Relaxed structures from a DFT study of the perfect basal screw dislocation in InN (P63mc)

They can include metastable forms and reference structures, such as a clean host or a free molecule. Learned potentials proposed many of the starting structures, and made any amorphous part.

A clean dipole's atoms and cell (144 In and 144 N atoms), relaxed in r2SCAN:
288
Lattice="18.4926 -17.1299 1.7702 18.4549 17.1299 -1.7783 0 0 7.0954" pbc="T T T"
N 25.898 8.208 -0.756
In 11.536 8.906 -0.704
In 23.857 8.912 -0.551
N 13.584 8.228 -0.517
N 23.86 11.082 -0.534
In 13.586 11.762 -0.529
N 23.853 5.379 -0.438
In 13.596 6.061 -0.445
N 19.744 8.232 -0.438
In 17.694 8.917 -0.429
N 17.696 11.084 -0.432
In 19.744 11.771 -0.429
In 23.837 3.212 -0.251
N 17.699 5.372 -0.339
In 19.745 6.065 -0.345
N 19.742 13.939 -0.345
In 17.693 14.625 -0.326
N 13.583 2.502 -0.204
N 19.732 2.514 -0.15
In 17.689 3.207 -0.152
N 17.71 -0.34 0.14
In 19.753 0.354 0.125
N 23.857 -0.349 0.206
In 13.595 0.348 0.199
N 4.323 2.509 0.225
In 33.092 3.208 0.201
N 19.76 -3.191 0.338
In 17.711 -2.505 0.321
In 25.876 0.371 0.333
N 13.606 -3.204 0.418
In 23.871 -2.515 0.44
N 11.569 -0.338 0.417
N 28.915 2.479 0.384
In 8.484 3.176 0.548
In 11.567 -2.499 0.605
N 11.559 -6.054 0.724
In 25.923 -5.353 0.717
N 25.916 -3.18 0.673
N 8.483 5.346 0.657
In 28.98 6.039 0.671
N 30.033 -6.054 1.043
In 26.933 8.905 1.007
In 7.45 -5.353 1.051
N 7.443 -3.18 1.096
N 26.957 5.345 1.111
In 10.506 6.04 1.095
N 10.498 8.211 1.063
In 30.041 -2.499 1.162
In 26.958 3.175 1.221
N 22.82 8.233 1.23
N 14.62 11.08 1.247
In 22.823 11.766 1.249
N 32.08 -3.203 1.349
In 5.397 -2.515 1.33
N 14.627 5.369 1.341
In 22.819 6.067 1.336
N 16.667 8.229 1.345
In 14.618 8.914 1.261
In 20.772 8.918 1.333
N 20.774 11.085 1.34
In 16.667 11.769 1.343
N 30.043 -0.338 1.351
In 7.402 0.372 1.435
N 10.442 2.479 1.383
N 20.774 5.377 1.432
In 16.672 6.062 1.427
N 16.666 13.935 1.438
In 20.771 14.624 1.435
N 22.797 2.509 1.545
N 5.384 -0.349 1.564
N 36.184 -0.339 1.624
In 32.07 0.347 1.566
In 1.28 0.354 1.646
N 16.66 2.512 1.63
In 14.618 3.208 1.565
In 20.761 3.211 1.612
N 16.679 -14.618 1.913
In 20.78 -13.918 1.93
N 20.785 -0.34 1.913
In 16.676 0.35 1.904
N 14.637 -0.343 1.982
In 22.824 0.363 1.951
N 32.056 2.502 1.97
In 5.363 3.213 2.021
N 20.792 -11.753 2.109
In 16.691 -11.068 2.115
N 16.684 -3.195 2.104
In 20.789 -2.506 2.106
N 14.646 -11.761 2.203
In 22.838 -11.062 2.204
N 16.685 -8.901 2.198
In 20.79 -8.212 2.208
N 20.792 -6.044 2.201
In 16.685 -5.361 2.199
N 22.835 -3.195 2.216
In 14.636 -2.508 2.176
N 27.025 -0.322 2.203
In 10.481 0.36 2.182
N 7.369 2.463 2.244
In 30.026 3.201 2.16
N 22.838 -8.896 2.31
In 14.636 -8.217 2.283
N 14.638 -6.051 2.297
In 22.842 -5.364 2.29
N 10.511 -3.189 2.404
In 26.968 -2.489 2.448
N 30.033 5.356 2.424
In 7.428 6.037 2.428
N 10.516 -8.919 2.483
In 26.952 -8.225 2.531
N 26.96 -6.051 2.503
In 10.524 -5.359 2.504
N 8.486 -6.052 2.813
In 28.998 -5.358 2.812
N 25.898 8.208 2.792
In 11.536 8.906 2.843
N 28.985 -3.189 2.912
In 8.494 -2.488 2.868
N 11.559 5.356 2.891
In 25.902 6.036 2.888
N 13.584 8.228 3.03
In 23.857 8.912 2.997
N 23.86 11.082 3.014
In 13.586 11.762 3.019
N 4.362 -3.195 3.102
In 33.11 -2.508 3.138
N 8.552 -0.322 3.113
In 28.955 0.359 3.133
N 25.843 2.463 3.072
N 23.853 5.379 3.109
In 13.596 6.061 3.103
N 19.744 8.232 3.11
In 17.694 8.917 3.119
N 17.696 11.084 3.116
In 19.744 11.771 3.119
In 11.552 3.202 3.155
N 17.699 5.372 3.208
In 19.745 6.065 3.203
N 19.742 13.939 3.203
In 17.693 14.625 3.221
N 33.111 -0.343 3.331
N 13.583 2.502 3.343
In 23.837 3.212 3.296
N 2.312 -0.34 3.405
In 35.151 0.35 3.408
In 4.351 0.364 3.366
N 19.732 2.514 3.397
In 17.689 3.207 3.396
N 19.751 -14.616 3.692
In 17.708 -13.923 3.695
N 17.71 -0.34 3.688
In 13.595 0.348 3.747
In 19.753 0.354 3.672
In 33.092 3.208 3.748
N 23.857 -0.349 3.753
N 4.323 2.509 3.773
N 17.718 -11.758 3.882
In 19.764 -11.065 3.886
N 19.76 -3.191 3.885
In 17.711 -2.505 3.869
In 25.876 0.371 3.88
N 28.915 2.479 3.932
N 23.871 -11.751 3.978
In 13.615 -11.069 3.989
N 19.762 -8.898 3.979
In 17.713 -8.213 3.971
N 17.714 -6.046 3.974
In 19.763 -5.359 3.97
N 13.606 -3.204 3.965
In 23.871 -2.515 3.987
N 11.569 -0.338 3.964
N 13.603 -8.903 4.061
In 23.876 -8.218 4.091
N 23.879 -6.047 4.073
In 13.605 -5.369 4.073
In 8.484 3.176 4.096
In 11.554 -8.224 4.25
N 25.916 -3.18 4.22
In 11.567 -2.498 4.153
N 8.483 5.346 4.205
In 28.98 6.039 4.219
N 25.917 -8.921 4.294
N 11.559 -6.054 4.272
In 25.923 -5.353 4.265
N 30.033 -6.054 4.591
In 7.45 -5.353 4.599
N 7.443 -3.18 4.644
In 10.506 6.04 4.643
N 10.498 8.211 4.61
In 26.933 8.905 4.555
In 30.041 -2.499 4.71
N 26.957 5.345 4.659
In 26.958 3.175 4.768
N 22.82 8.233 4.778
In 14.618 8.914 4.808
N 14.62 11.08 4.795
In 22.823 11.766 4.797
N 32.08 -3.203 4.896
In 5.397 -2.515 4.878
N 30.043 -0.338 4.899
N 10.442 2.479 4.931
N 14.627 5.369 4.889
In 22.819 6.067 4.884
N 16.667 8.229 4.892
In 20.772 8.918 4.881
N 20.774 11.085 4.888
In 16.667 11.769 4.891
In 7.402 0.372 4.983
N 20.774 5.377 4.98
In 16.672 6.062 4.975
N 16.666 13.935 4.986
In 20.771 14.624 4.982
N 5.384 -0.349 5.111
In 32.07 0.347 5.114
N 22.797 2.509 5.093
In 14.618 3.208 5.113
N 36.184 -0.339 5.172
In 1.28 0.354 5.194
N 16.66 2.512 5.177
In 20.761 3.211 5.159
N 16.679 -14.618 5.461
In 20.78 -13.918 5.478
N 14.637 -0.343 5.53
N 20.785 -0.34 5.461
In 16.676 0.35 5.452
In 22.824 0.363 5.499
N 32.057 2.502 5.518
In 5.363 3.213 5.569
N 20.792 -11.753 5.657
In 16.691 -11.068 5.663
N 16.685 -8.901 5.746
N 20.792 -6.044 5.749
In 16.685 -5.361 5.747
N 16.684 -3.195 5.652
In 14.636 -2.507 5.723
In 20.789 -2.506 5.654
In 10.481 0.36 5.729
In 30.026 3.201 5.707
N 14.646 -11.761 5.75
In 22.838 -11.062 5.751
In 14.636 -8.217 5.831
In 20.79 -8.212 5.756
N 14.638 -6.051 5.844
In 22.842 -5.364 5.838
N 22.835 -3.195 5.763
N 27.025 -0.322 5.75
N 7.369 2.463 5.792
N 22.838 -8.896 5.857
N 10.516 -8.919 6.03
N 10.511 -3.189 5.952
In 26.968 -2.489 5.996
N 30.033 5.356 5.972
In 7.428 6.037 5.976
In 26.952 -8.225 6.079
N 26.96 -6.051 6.051
In 10.524 -5.359 6.051
N 8.486 -6.052 6.361
In 28.998 -5.358 6.359
In 8.494 -2.488 6.416
N 11.559 5.356 6.438
In 25.902 6.036 6.435
N 28.985 -3.189 6.459
N 4.362 -3.195 6.65
N 25.843 2.463 6.62
In 33.11 -2.508 6.686
N 8.552 -0.322 6.661
In 28.955 0.359 6.681
In 11.552 3.202 6.703
N 33.111 -0.343 6.879
In 4.351 0.364 6.914
N 2.312 -0.34 6.953
In 35.151 0.35 6.956
N 19.751 -14.616 7.24
In 17.708 -13.923 7.242
N 17.718 -11.758 7.43
In 19.764 -11.065 7.433
N 23.871 -11.751 7.526
In 13.615 -11.069 7.537
N 19.762 -8.898 7.527
In 17.713 -8.213 7.519
N 17.714 -6.046 7.522
In 19.763 -5.359 7.517
N 13.603 -8.903 7.609
In 23.876 -8.218 7.638
N 23.879 -6.047 7.621
In 13.605 -5.369 7.62
N 25.917 -8.921 7.842
In 11.554 -8.224 7.797

A clean dipole's atoms and cell (144 In and 144 N atoms), relaxed in r2SCAN:
288
Lattice="18.552 -17.1596 1.773 18.4591 17.1596 -1.7739 0 0 7.0954" pbc="T T T"
N 24.891 5.425 -0.561
In 12.566 8.909 -0.609
In 24.889 8.916 -0.625
N 12.576 11.077 -0.586
N 24.879 11.081 -0.564
N 14.619 8.237 -0.47
N 20.777 8.253 -0.472
N 18.729 5.388 -0.38
In 14.63 6.069 -0.44
In 20.776 6.086 -0.422
In 18.726 8.937 -0.422
N 18.726 11.105 -0.374
In 14.62 11.776 -0.428
In 20.775 11.8 -0.407
N 20.766 13.967 -0.272
In 18.722 3.22 -0.247
In 18.717 14.654 -0.221
N 12.77 -0.364 0.047
In 14.746 0.371 0.005
In 20.779 0.362 -0.034
In 30.204 0.374 0.026
In 36.232 0.357 0.005
N 18.692 16.821 0.007
N 3.322 -0.337 0.051
In 5.359 0.38 0.14
In 12.64 -2.509 0.384
In 24.945 -2.495 0.433
N 30.038 2.522 0.447
N 5.333 2.537 0.451
N 28.316 -0.466 0.631
In 30.033 6.044 0.623
N 8.402 -3.289 0.825
In 9.495 3.161 0.812
N 9.496 5.351 0.83
In 8.461 -5.431 0.901
In 26.967 -5.433 0.882
N 26.908 -3.29 0.958
In 27.999 3.162 0.971
N 28 5.352 0.953
N 9.81 -0.465 1.151
In 11.526 6.05 1.161
In 23.852 6.096 1.22
N 11.521 8.227 1.157
N 23.852 8.26 1.162
In 23.853 11.798 1.223
N 11.533 2.52 1.337
N 23.839 2.537 1.331
N 15.654 5.383 1.346
In 15.647 8.928 1.311
In 21.804 8.944 1.301
N 15.648 11.096 1.349
In 6.439 -2.493 1.351
In 31.146 -2.508 1.398
N 21.808 5.398 1.352
In 17.702 6.078 1.392
N 17.698 8.246 1.351
N 21.805 11.111 1.359
In 17.696 11.792 1.405
N 33.182 -3.221 1.498
N 17.697 2.522 1.537
In 15.651 3.219 1.506
In 21.797 3.23 1.47
N 17.692 13.958 1.546
In 23.864 0.379 1.642
N 31.275 -0.364 1.736
N 21.827 -0.337 1.733
N 15.687 -0.343 1.829
In 2.273 0.362 1.819
In 11.699 0.373 1.758
In 17.727 0.357 1.778
In 33.251 0.371 1.779
N 6.402 -0.343 1.889
N 17.743 -14.637 2.021
N 17.736 -3.201 2.017
In 15.69 -2.51 2.046
In 21.854 -2.498 2.047
In 15.698 -13.941 2.052
In 21.844 -13.929 2.087
N 28.251 -0.561 2.113
N 33.148 2.53 2.064
N 15.7 -11.777 2.212
N 21.854 -11.762 2.207
In 17.748 -11.082 2.166
N 17.745 -8.914 2.206
In 15.694 -8.232 2.249
N 15.696 -6.064 2.215
N 21.855 -6.049 2.201
In 17.743 -5.368 2.153
N 11.579 -3.223 2.182
N 23.896 -3.191 2.212
In 31.103 3.22 2.213
In 6.366 3.254 2.241
In 23.899 -11.063 2.344
In 21.852 -8.215 2.259
In 23.904 -5.358 2.333
N 6.386 5.415 2.345
N 11.568 -8.941 2.403
N 23.899 -8.899 2.411
In 11.575 -5.392 2.364
In 9.56 -2.487 2.438
N 31.088 5.38 2.388
In 8.351 0.432 2.491
N 8.406 2.61 2.576
In 8.446 6.047 2.595
In 9.527 -8.244 2.662
In 28.03 -8.229 2.683
N 9.536 -6.071 2.664
N 28.035 -6.047 2.686
In 28.047 -2.643 2.713
In 26.947 6.062 2.721
N 26.936 8.234 2.667
N 26.89 2.533 2.773
In 12.566 8.914 2.939
In 24.901 8.951 2.92
In 30.098 -5.409 2.963
N 12.572 5.368 2.953
N 24.894 5.407 2.986
N 12.572 11.082 2.973
N 24.915 11.127 2.98
N 5.387 -3.193 3.122
N 30.092 -3.247 3.124
In 12.561 3.204 3.143
In 24.865 3.246 3.087
In 14.618 6.069 3.108
In 20.778 6.087 3.126
N 14.615 8.236 3.078
N 20.775 8.254 3.077
In 18.726 8.938 3.126
In 14.614 11.784 3.123
In 20.775 11.799 3.144
N 18.732 5.389 3.167
N 18.726 11.105 3.173
In 3.34 -2.509 3.285
In 34.195 -2.515 3.293
N 14.604 2.505 3.276
N 20.777 2.526 3.258
In 18.734 3.223 3.298
N 20.77 13.965 3.282
In 18.724 14.652 3.328
In 30.053 0.328 3.398
In 26.82 0.438 3.395
N 24.825 -0.361 3.454
N 18.77 -0.345 3.542
In 20.803 0.362 3.499
N 34.214 -0.353 3.558
N 3.288 -0.347 3.582
In 14.618 0.341 3.578
In 36.247 0.355 3.582
N 18.723 16.815 3.564
N 12.532 -0.354 3.652
In 5.304 0.369 3.659
N 20.815 -14.633 3.846
In 18.769 -13.94 3.805
N 14.645 -3.204 3.831
N 20.816 -3.195 3.824
In 18.77 -2.508 3.778
N 18.775 -11.772 3.937
N 18.772 -6.055 3.932
In 12.593 -2.528 3.948
In 14.675 -11.092 3.999
In 20.822 -11.074 3.979
N 14.665 -8.925 4.027
N 20.82 -8.907 4.029
In 18.771 -8.222 3.979
In 14.66 -5.376 3.983
In 20.82 -5.361 3.962
In 24.947 -2.493 3.988
N 5.334 2.528 3.992
N 29.999 2.48 3.957
N 12.619 -6.079 4.131
N 24.962 -6.037 4.125
In 12.614 -8.248 4.162
In 24.951 -8.214 4.184
In 30.039 6.075 4.168
N 8.492 -3.121 4.333
N 26.985 -8.935 4.433
In 8.491 -5.333 4.424
In 9.495 3.231 4.39
N 9.495 5.395 4.392
In 26.996 -5.332 4.455
N 26.997 -3.12 4.546
In 28.001 3.23 4.491
N 28.003 5.394 4.489
In 11.534 6.069 4.711
N 11.523 8.235 4.704
N 23.854 8.261 4.693
In 23.854 6.097 4.76
In 21.806 8.944 4.847
In 23.858 11.802 4.774
In 6.442 -2.495 4.891
In 31.098 -2.529 4.933
N 11.494 2.483 4.923
N 23.839 2.528 4.891
N 15.657 5.382 4.885
N 21.809 5.398 4.9
In 17.704 6.079 4.937
N 17.698 8.246 4.899
In 15.647 8.929 4.855
N 15.65 11.097 4.89
N 21.808 11.11 4.905
N 33.151 -3.204 5.048
In 15.663 3.217 5.034
In 21.797 3.231 5.022
In 17.696 11.792 4.952
N 17.706 2.521 5.076
N 17.69 13.959 5.089
N 31.038 -0.355 5.228
In 23.81 0.37 5.221
N 15.709 -0.353 5.321
N 21.793 -0.347 5.297
In 33.123 0.34 5.302
In 17.741 0.355 5.297
N 6.32 -0.363 5.426
In 2.297 0.362 5.381
In 11.548 0.33 5.482
In 8.313 0.439 5.484
N 17.752 -14.639 5.578
In 15.709 -13.942 5.62
In 21.843 -13.929 5.631
N 17.738 -3.201 5.56
In 15.69 -2.515 5.586
In 21.846 -2.509 5.595
N 33.109 2.505 5.603
In 17.75 -11.081 5.716
N 21.851 -6.049 5.746
In 17.742 -5.368 5.7
In 31.067 3.205 5.736
N 15.704 -11.778 5.768
N 21.856 -11.762 5.753
N 17.744 -8.913 5.755
In 15.693 -8.231 5.796
In 21.851 -8.216 5.804
N 15.694 -6.063 5.757
N 11.587 -3.25 5.754
N 23.892 -3.193 5.756
In 6.36 3.252 5.793
In 23.901 -11.063 5.886
N 11.568 -8.916 5.949
N 23.899 -8.899 5.944
In 11.592 -5.414 5.915
In 23.9 -5.362 5.881
N 6.388 5.417 5.894
N 31.078 5.369 5.924
N 8.383 2.534 6.108
In 9.52 -8.231 6.199
In 28.028 -8.247 6.214
N 28.04 -6.072 6.213
N 9.528 -6.049 6.194
In 9.542 -2.643 6.165
In 8.444 6.069 6.161
N 26.942 8.236 6.216
N 26.91 2.611 6.304
In 26.954 6.054 6.282
In 28.066 -2.489 6.441
In 26.856 0.432 6.388
In 30.08 -5.397 6.515
N 12.583 5.382 6.494
In 24.872 3.26 6.638
N 5.391 -3.192 6.668
N 30.084 -3.227 6.697
In 12.598 3.222 6.668
In 3.349 -2.498 6.833
In 34.196 -2.51 6.833
N 9.747 -0.561 6.764
N 14.643 2.53 6.815
N 20.768 2.526 6.807
N 24.908 -0.345 6.99
N 18.738 -0.339 7.099
N 34.193 -0.343 7.051
In 18.763 -2.505 7.327
N 20.824 -14.633 7.395
In 18.78 -13.937 7.355
N 14.677 -3.221 7.38
N 20.812 -3.193 7.377
N 18.78 -11.77 7.486
In 14.665 -11.09 7.545
In 20.826 -11.073 7.527
In 18.773 -8.222 7.527
N 18.772 -6.054 7.48
In 14.666 -5.384 7.533
In 20.821 -5.36 7.512
N 14.662 -8.922 7.575
N 20.824 -8.905 7.577
In 12.61 -8.248 7.72
In 24.933 -8.238 7.731
N 12.621 -6.081 7.694
N 24.925 -6.075 7.669
N 26.986 -8.913 7.989

A clean dipole's atoms and cell (144 In and 144 N atoms), relaxed in r2SCAN:
288
Lattice="18.4847 -17.129 2.3494 18.4642 17.129 -1.7431 0 0 7.0954" pbc="T T T"
In 12.559 8.898 -0.514
N 12.565 11.068 -0.479
In 24.878 8.911 -0.406
N 24.879 11.083 -0.365
In 14.62 6.065 -0.281
N 14.61 8.23 -0.335
N 20.77 8.228 -0.291
In 18.722 8.918 -0.264
In 14.608 11.761 -0.312
In 20.77 11.771 -0.261
N 18.725 5.375 -0.193
In 20.773 6.061 -0.226
N 18.72 11.086 -0.247
N 20.764 13.939 -0.175
In 18.715 14.627 -0.137
N 14.601 2.512 -0.044
In 18.712 3.211 -0.02
N 18.717 16.792 0.026
N 5.337 2.524 0.305
In 14.607 0.36 0.383
N 12.578 -0.322 0.595
N 34.13 -0.342 0.629
In 36.173 0.353 0.61
N 14.611 -3.191 0.663
In 30.029 0.35 0.72
In 9.5 3.189 0.667
In 12.573 -2.482 0.815
In 24.917 -2.501 0.846
N 9.501 5.359 0.776
N 28.02 -0.395 0.921
N 30.006 2.517 0.891
N 12.56 -6.037 0.96
In 29.997 6.058 1.004
In 27.956 3.174 1.088
In 8.458 -5.339 1.213
N 27.956 5.347 1.178
N 11.513 8.215 1.25
N 8.454 -3.166 1.259
In 11.521 6.043 1.255
In 23.852 6.048 1.42
N 23.848 8.219 1.373
In 15.643 8.916 1.444
In 23.846 11.77 1.418
In 6.407 -2.503 1.468
N 11.453 2.498 1.542
N 23.827 2.496 1.505
N 15.652 5.375 1.504
N 21.802 5.371 1.549
N 17.693 8.232 1.509
In 21.801 8.912 1.481
N 15.643 11.083 1.462
N 21.798 11.081 1.507
In 17.691 11.771 1.529
In 26.908 -5.348 1.564
In 8.414 0.386 1.573
In 17.698 6.065 1.575
N 17.686 13.938 1.63
N 6.395 -0.336 1.682
In 15.64 3.215 1.725
In 21.79 3.206 1.683
N 26.842 -3.181 1.816
In 23.84 0.343 1.798
In 2.297 0.36 1.756
N 17.681 2.516 1.764
N 21.808 -0.35 1.986
In 31.051 -2.502 2.106
In 17.69 0.356 2.066
In 6.376 3.227 2.101
N 33.092 -3.2 2.178
N 15.65 -0.334 2.167
N 6.393 5.395 2.253
N 17.685 -3.19 2.378
In 15.642 -2.496 2.42
In 21.798 -2.503 2.41
In 11.492 0.381 2.358
In 33.102 0.352 2.414
N 8.38 2.479 2.359
N 17.69 -14.61 2.512
In 15.644 -13.918 2.541
N 31.066 -0.352 2.472
In 8.438 6.05 2.547
In 21.785 -13.909 2.555
N 15.639 -11.751 2.637
In 17.687 -11.063 2.614
N 17.683 -8.896 2.634
In 15.635 -8.209 2.649
N 15.636 -6.042 2.597
N 21.788 -6.045 2.626
In 17.684 -5.354 2.55
N 11.521 -3.173 2.613
N 23.824 -3.191 2.628
N 33.082 2.519 2.57
N 21.794 -11.741 2.671
In 21.787 -8.209 2.714
In 11.531 -5.341 2.735
In 31.036 3.21 2.664
In 23.838 -11.047 2.824
N 11.527 -8.9 2.758
In 23.829 -5.35 2.813
In 26.909 0.311 2.767
N 31.03 5.376 2.771
N 23.835 -8.882 2.906
In 9.484 -8.208 2.933
N 26.905 2.482 2.863
N 9.488 -6.036 2.976
In 9.502 -2.472 3.033
N 12.582 5.368 3.05
In 26.926 6.044 2.962
N 26.921 8.218 2.967
In 12.559 8.898 3.034
In 24.878 8.911 3.142
N 12.565 11.068 3.069
N 5.374 -3.189 3.24
N 24.883 5.351 3.191
N 14.61 8.23 3.212
N 24.879 11.083 3.183
In 14.608 11.761 3.236
In 27.959 -8.215 3.276
N 27.967 -6.041 3.34
In 3.328 -2.5 3.346
N 9.557 -0.303 3.258
In 12.572 3.215 3.315
In 24.879 3.18 3.258
In 14.62 6.065 3.266
In 20.773 6.061 3.322
N 20.77 8.228 3.257
In 18.722 8.918 3.284
N 18.72 11.086 3.3
In 20.77 11.771 3.287
N 18.725 5.375 3.355
N 20.764 13.939 3.373
In 18.715 14.627 3.411
N 3.326 -0.334 3.517
In 5.364 0.375 3.482
N 14.601 2.511 3.503
N 20.756 2.513 3.47
In 18.712 3.211 3.528
In 30.008 -5.382 3.643
N 24.949 -0.384 3.578
N 18.717 16.792 3.573
In 28 -2.491 3.691
N 18.727 -0.337 3.848
In 20.768 0.355 3.754
N 30.018 -3.215 3.852
In 14.607 0.36 3.931
N 5.337 2.524 3.853
In 34.122 -2.505 3.965
In 18.717 -2.498 4.139
N 12.578 -0.322 4.143
N 14.611 -3.191 4.211
N 20.756 -3.191 4.194
N 34.13 -0.342 4.177
In 36.173 0.353 4.158
In 9.5 3.189 4.215
N 20.76 -14.606 4.319
In 18.714 -13.918 4.291
N 18.71 -6.043 4.332
In 30.029 0.35 4.267
N 9.501 5.36 4.324
N 18.714 -11.751 4.387
In 14.612 -11.062 4.415
In 20.761 -11.059 4.443
N 14.605 -8.894 4.427
In 18.709 -8.209 4.407
In 14.608 -5.355 4.368
In 20.757 -5.354 4.385
In 12.573 -2.482 4.363
In 24.917 -2.501 4.394
N 30.007 2.517 4.438
N 20.757 -8.893 4.485
In 12.557 -8.207 4.527
N 12.56 -6.037 4.508
N 28.02 -0.395 4.469
N 24.893 -6.032 4.612
In 27.956 3.174 4.636
In 29.997 6.058 4.552
In 24.878 -8.202 4.689
N 27.956 5.347 4.726
In 8.458 -5.339 4.761
N 8.454 -3.166 4.807
In 11.521 6.043 4.802
N 11.512 8.215 4.797
N 23.848 8.219 4.92
N 26.912 -8.908 5.029
In 6.407 -2.503 5.016
In 23.852 6.048 4.967
In 15.643 8.916 4.992
In 21.801 8.912 5.029
N 15.643 11.083 5.009
In 23.846 11.77 4.966
In 26.908 -5.347 5.111
In 8.414 0.386 5.12
N 11.453 2.498 5.09
N 23.827 2.496 5.053
N 15.652 5.375 5.052
N 21.802 5.371 5.097
In 17.698 6.065 5.123
N 17.693 8.232 5.056
N 21.798 11.081 5.055
In 17.691 11.771 5.077
N 6.395 -0.336 5.23
In 21.79 3.206 5.23
N 17.686 13.938 5.178
In 23.84 0.343 5.346
In 2.297 0.36 5.303
N 17.681 2.516 5.312
In 15.64 3.215 5.272
N 26.842 -3.181 5.364
N 21.808 -0.35 5.534
In 17.69 0.356 5.614
In 6.376 3.227 5.649
N 33.092 -3.2 5.726
In 31.051 -2.502 5.654
N 15.65 -0.334 5.714
N 6.393 5.396 5.801
N 17.685 -3.19 5.926
In 11.492 0.381 5.906
N 8.38 2.479 5.907
In 15.642 -2.496 5.968
In 21.798 -2.503 5.958
N 31.066 -0.352 6.02
In 33.102 0.352 5.962
N 17.69 -14.61 6.06
In 15.644 -13.918 6.089
In 21.785 -13.909 6.103
N 15.636 -6.042 6.145
In 17.684 -5.354 6.098
N 33.082 2.519 6.117
In 8.438 6.05 6.095
N 15.639 -11.751 6.185
N 21.794 -11.741 6.219
In 17.687 -11.063 6.161
N 17.683 -8.896 6.182
In 15.635 -8.209 6.197
N 21.788 -6.045 6.174
N 11.521 -3.173 6.161
N 23.824 -3.191 6.175
In 31.036 3.21 6.212
N 11.527 -8.9 6.306
In 21.787 -8.209 6.261
In 11.531 -5.341 6.283
In 26.909 0.311 6.314
N 31.03 5.376 6.318
In 23.838 -11.047 6.372
In 23.829 -5.35 6.361
N 26.905 2.482 6.411
N 23.835 -8.882 6.454
In 9.484 -8.208 6.48
N 9.488 -6.036 6.524
In 26.926 6.044 6.509
N 26.921 8.218 6.515
In 9.502 -2.472 6.58
N 12.582 5.368 6.597
N 24.883 5.351 6.739
In 27.959 -8.215 6.824
N 5.374 -3.189 6.787
N 9.557 -0.303 6.806
In 24.879 3.18 6.806
N 27.967 -6.041 6.888
In 3.328 -2.5 6.893
In 12.572 3.215 6.863
In 5.365 0.376 7.03
N 20.756 2.513 7.018
N 24.949 -0.384 7.126
N 3.326 -0.334 7.064
In 30.008 -5.382 7.19
In 28 -2.491 7.238
In 20.768 0.355 7.302
N 30.017 -3.215 7.4
N 18.727 -0.337 7.396
In 34.122 -2.505 7.512
N 20.756 -3.191 7.742
In 18.717 -2.498 7.687
In 18.714 -13.918 7.839
N 20.76 -14.606 7.866
N 18.714 -11.751 7.935
N 18.71 -6.043 7.88
In 14.608 -5.355 7.916
In 20.757 -5.354 7.933
In 14.612 -11.062 7.963
In 20.761 -11.059 7.991
N 14.605 -8.894 7.975
N 20.757 -8.893 8.032
In 18.709 -8.209 7.954
In 12.557 -8.207 8.074
In 24.878 -8.202 8.236
N 24.893 -6.032 8.16
N 26.912 -8.908 8.577
